Relaxed crystal structures

Cr8As3P (P4mm), relaxed in r2SCAN:
{"group": "P4mm", "cell": {"a": 5.308, "c": 6.425}, "sites": [["Cr", "4d", 0.2461, 0.2461, 0], ["Cr", "1a", 0, 0, 0.3596], ["Cr", "1b", 0.5, 0.5, 0.3383], ["Cr", "2c", 0.5, 0, 0.6662], ["P", "1a", 0, 0, 0.7351], ["As", "1b", 0.5, 0.5, 0.7274], ["As", "2c", 0.5, 0, 0.278]]}
